Relaxed structures from a DFT study of Pt6Si5 (P21/m)

They can include metastable forms and reference structures, such as a clean host or a free molecule. Learned potentials proposed many of the starting structures, and made any amorphous part.

A crystal (Pt6Si5), relaxed in rev-vdW-DF2:
{"group": "P2_1/m", "cell": {"a": 6.216, "b": 3.536, "c": 15.552, "beta": 93.58}, "sites": [["Pt", "2e", 0.0073, 0.75, 0.2813], ["Pt", "2e", 0.1495, 0.25, 0.5521], ["Pt", "2e", 0.1974, 0.75, 0.9988], ["Pt", "2e", 0.2801, 0.75, 0.8219], ["Pt", "2e", 0.3434, 0.75, 0.1744], ["Pt", "2e", 0.4711, 0.25, 0.4228], ["Si", "2e", 0.0544, 0.25, 0.8808], ["Si", "2e", 0.2211, 0.75, 0.4269], ["Si", "2e", 0.2324, 0.75, 0.6652], ["Si", "2e", 0.3117, 0.25, 0.2794], ["Si", "2e", 0.4342, 0.25, 0.0646]]}
